Relaxed surfaces of Ba5Bi2O2 (P4/mmm)

Miller indices refer to the conventional cell with roughly a = 5.5 Å, c = 10.8 Å. A slab's termination, or an adsorbate's site, needn't be the most stable one. Unless it was free, the lattice is the bulk crystal's, which may come from another functional.

A (102) slab (30 Ba, 12 Bi and 12 O atoms), relaxed in r2SCAN+rVV10:
54
Lattice="10.7227 0 0 0 15.0808 0 0 0 27.1099" pbc="T T F"
Ba 5.361 4.394 8.078
Ba 0 14.592 8.232
Ba 0 4.014 8.312
O 0 1.738 9.14
O 5.361 2.436 9.393
Ba 2.59 9.515 9.455
Ba 8.133 9.515 9.455
Bi 2.627 5.765 9.551
Bi 8.096 5.765 9.551
Ba 3.003 1.999 10.023
Ba 7.719 1.999 10.023
O 0 9.408 10.021
O 5.361 9.385 9.995
Bi 2.62 13.378 10.118
Bi 8.103 13.378 10.118
Ba 5.361 7.387 11.349
Ba 0 7.371 11.491
Ba 5.361 11.359 11.489
Ba 0 11.33 11.689
Ba 0 0.165 12.04
Ba 5.361 15.008 12.061
Ba 2.748 5.421 13.177
Ba 7.975 5.421 13.177
O 5.361 13.085 13.514
Bi 2.681 1.822 13.555
Bi 8.042 1.822 13.555
O 0 5.64 13.596
O 5.361 5.556 13.559
Bi 2.681 9.363 13.555
Bi 8.042 9.363 13.555
O 0 13.169 13.55
Ba 2.613 13.305 13.933
Ba 8.109 13.305 13.933
Ba 0 3.717 15.049
Ba 5.361 3.48 15.07
Ba 5.361 7.396 15.421
Ba 0 7.366 15.621
Ba 5.361 11.354 15.619
Ba 0 11.338 15.761
Bi 2.741 5.347 16.992
Bi 7.981 5.347 16.992
Ba 2.358 1.645 17.087
Ba 8.365 1.645 17.087
O 0 9.34 17.115
O 5.361 9.317 17.088
Bi 2.734 12.96 17.559
Bi 7.988 12.96 17.559
O 0 1.208 17.717
Ba 2.771 9.21 17.655
Ba 7.951 9.21 17.655
O 5.361 1.907 17.97
Ba 5.361 14.711 18.798
Ba 5.361 4.133 18.878
Ba 0 14.331 19.032

A (102) slab (15 Ba, 6 Bi and 6 O atoms), relaxed in r2SCAN+rVV10 with the first 11 atoms held:
27
Lattice="5.3614 0 0 0 15.0808 0 0 0 26.8835" pbc="T T F"
Ba 0 7.275 11.444
Ba 0 11.269 11.67
Ba 0 0.182 11.896
Ba 2.681 5.369 13.329
O 0 13.065 13.486
Bi 2.681 1.822 13.555
O 0 5.66 13.624
Bi 2.681 9.363 13.555
Ba 2.681 13.357 13.781
Ba 0 3.463 15.214
Ba 0 7.457 15.44
Ba 0 14.783 8.047
Ba 0 4.076 8.084
O 0 1.82 9.277
Bi 2.681 5.669 9.503
Ba 2.681 9.404 9.509
Bi 2.681 13.461 9.874
O 0 9.339 10.037
Ba 2.681 2.145 10.11
Ba 0 11.404 15.711
Bi 2.681 5.443 16.92
O 0 9.378 17.092
Ba 2.681 1.872 17.167
O 0 1.584 17.325
Bi 2.681 13.014 17.401
Ba 2.681 9.225 17.673
Ba 0 14.687 18.601

A (101) slab (30 Ba, 12 Bi and 12 O atoms), relaxed in r2SCAN+rVV10:
54
Lattice="10.7227 0 0 0 11.8826 0 0 0 30.1538" pbc="T T F"
Bi 2.681 10.626 8.307
Ba 2.681 6.957 8.667
Ba 8.042 6.716 8.818
Ba 0.194 1.328 9.124
Ba 5.167 1.328 9.124
O 5.449 7.02 9.369
O 10.635 7.02 9.369
Bi 8.042 3.425 9.989
Bi 2.681 3.552 10.147
Ba 0.144 9.309 10.389
Ba 5.217 9.309 10.389
O 5.454 11.811 11.193
O 10.63 11.811 11.193
Ba 5.365 5.452 11.268
Ba 10.719 5.452 11.268
Ba 2.681 0.247 11.617
Ba 8.042 0.358 11.679
Bi 8.042 8.27 12.622
Bi 2.681 8.242 12.781
Ba 2.681 4.396 13.663
Ba 8.042 4.407 13.665
O 5.366 4.689 14.036
O 10.718 4.689 14.036
Ba 5.38 10.874 14.033
Ba 10.704 10.874 14.033
Bi 2.681 1.087 15.075
Bi 8.042 1.12 15.079
Ba 0 7.045 15.077
Ba 5.361 7.045 15.077
Ba 0.019 3.215 16.121
Ba 5.343 3.215 16.121
O 0.005 9.401 16.118
O 5.357 9.401 16.118
Ba 2.681 9.682 16.489
Ba 8.042 9.693 16.491
Bi 8.042 5.848 17.373
Bi 2.681 5.819 17.532
Ba 2.681 1.848 18.475
Ba 8.042 1.959 18.537
Ba 0.004 8.637 18.886
Ba 5.358 8.637 18.886
O 0.093 2.278 18.961
O 5.268 2.278 18.961
Ba 5.505 4.781 19.765
Ba 10.579 4.781 19.765
Bi 8.042 10.537 20.007
Bi 2.681 10.664 20.165
O 0.088 7.069 20.785
O 5.273 7.069 20.785
Ba 5.556 0.879 21.03
Ba 10.528 0.879 21.03
Ba 2.681 7.373 21.336
Ba 8.042 7.132 21.487
Bi 8.042 3.464 21.847

A (112) slab (20 Ba, 8 Bi and 8 O atoms), relaxed in r2SCAN+rVV10:
36
Lattice="7.5821 0 0 0 13.0361 0 0 0 28.0232" pbc="T T F"
O 0 6.13 8.546
Ba 1.974 4.972 8.944
Ba 5.608 4.972 8.944
Bi 0 2.045 9.264
Ba 0 8.396 9.393
Bi 3.791 8.844 9.564
Ba 1.841 12.097 9.703
Ba 5.741 12.097 9.703
O 0 10.804 10.672
O 3.791 4.309 10.921
Ba 1.874 2.961 12.206
Ba 5.708 2.961 12.206
Ba 3.791 6.41 12.389
Bi 3.791 12.937 12.452
Bi 0 6.477 12.577
Ba 1.924 9.842 12.722
Ba 5.658 9.842 12.722
O 3.791 8.506 13.949
O 0 2.132 14.074
Ba 1.867 0.795 15.302
Ba 5.715 0.795 15.302
Bi 3.791 4.16 15.447
Ba 0 4.228 15.634
Bi 0 10.736 15.571
Ba 1.917 7.677 15.818
Ba 5.665 7.677 15.818
O 0 6.329 17.102
O 3.791 12.87 17.351
Ba 1.95 11.577 18.32
Ba 5.633 11.577 18.32
Bi 0 1.794 18.459
Ba 3.791 2.241 18.63
Bi 3.791 8.592 18.759
Ba 1.817 5.666 19.08
Ba 5.765 5.666 19.08
O 3.791 4.508 19.477

A (110) slab (15 Ba, 6 Bi and 6 O atoms), relaxed in r2SCAN+rVV10:
27
Lattice="7.5821 0 0 0 10.6044 0 0 0 27.1731" pbc="T T F"
Ba 2.022 2.736 8.236
Ba 2.022 7.868 8.236
Bi 0.183 5.302 9.539
Bi 0.252 0 9.83
O 3.523 2.454 10.02
O 3.523 8.15 10.02
Ba 4.114 0 10.091
Ba 5.685 3.097 11.467
Ba 5.685 7.508 11.467
Ba 1.801 2.973 11.85
Ba 1.801 7.632 11.85
Bi 3.742 0 13.587
Ba 7.384 0 13.587
O 7.383 2.574 13.587
Bi 3.876 5.302 13.587
O 7.383 8.03 13.587
Ba 1.801 2.973 15.323
Ba 1.801 7.632 15.323
Ba 5.685 3.097 15.706
Ba 5.685 7.508 15.706
Ba 4.114 0 17.082
O 3.523 2.454 17.154
O 3.523 8.15 17.154
Bi 0.252 0 17.343
Bi 0.183 5.302 17.635
Ba 2.022 2.736 18.937
Ba 2.022 7.868 18.937

A (210) slab (25 Ba, 10 Bi and 10 O atoms), relaxed in r2SCAN+rVV10 with the first 13 atoms held:
45
Lattice="10.6044 0 0 0 11.9884 0 0 0 27.7884" pbc="T T F"
Ba 2.969 0 12.695
Ba 7.635 0 12.695
Bi 0 5.994 12.695
Bi 5.302 5.994 12.695
Ba 2.969 3.597 13.894
Ba 7.635 3.597 13.894
Ba 0 9.591 13.894
O 2.555 9.591 13.894
O 8.05 9.591 13.894
Bi 0 1.199 15.093
Bi 5.302 1.199 15.093
Ba 2.969 7.193 15.093
Ba 7.635 7.193 15.093
Bi 5.385 3.699 8.029
Ba 5.711 7.327 8.342
Ba 10.58 7.639 9.05
Ba 7.616 1.125 9.162
Ba 3.125 1.186 9.204
O 7.895 7.097 9.359
O 2.295 7.079 9.512
Bi 5.348 10.704 10.113
Ba 2.942 4.85 10.237
Ba 7.675 4.766 10.37
Bi 0.008 10.987 10.416
O 2.543 2.329 11.45
O 8.096 2.304 11.438
Ba 2.918 8.545 11.417
Ba 7.706 8.522 11.49
Ba 0.021 2.311 11.74
Ba 10.603 4.752 16.057
Ba 7.623 10.628 16.273
O 8.07 4.943 16.376
O 2.506 4.97 16.412
Ba 2.873 10.635 16.4
Bi 10.573 8.434 17.322
Ba 7.752 2.494 17.499
Ba 2.711 2.366 17.582
Bi 5.296 8.243 17.786
O 3.234 0.141 18.395
O 7.838 0.126 18.399
Ba 2.401 6.178 18.638
Ba 8.179 6.209 18.645
Ba 10.229 11.931 18.898
Ba 5.383 11.475 19.252
Bi 10.528 3.561 19.487

A (201) slab (20 Ba, 8 Bi and 8 O atoms), relaxed in r2SCAN+rVV10 with the first 14 atoms held:
36
Lattice="5.3614 0 0 0 21.8759 0 0 0 26.1957" pbc="T T F"
Ba 2.681 6.088 11.642
Ba 0 17.026 11.642
O 0 6.49 11.744
Ba 0 8.967 12.37
Bi 2.681 19.905 12.37
O 0 11.444 12.996
Ba 0 0.908 13.098
Ba 2.681 11.846 13.098
Bi 2.681 3.17 13.67
Ba 0 5.431 14.241
Ba 2.681 16.369 14.241
O 0 16.771 14.343
Bi 2.681 8.31 14.969
Ba 0 19.248 14.969
Ba 0 2.615 7.797
Bi 2.681 4.625 8.407
Ba 2.681 17.553 8.939
Ba 0 7.071 9.114
O 0 18.123 9.301
O 0 1.253 9.838
Ba 0 20.497 9.932
Bi 2.681 9.554 10.113
Ba 0 12.28 10.422
Ba 2.681 1.75 10.476
Bi 2.681 14.728 10.883
O 0 21.833 15.235
Ba 0 11.488 15.647
Ba 2.681 21.863 15.864
Bi 2.681 13.568 16.437
Ba 2.681 4.847 16.81
O 0 5.358 16.784
Ba 0 16.027 16.931
Bi 2.681 18.513 17.128
Ba 0 7.873 17.305
O 0 10.272 17.937
Ba 2.681 10.765 18.317
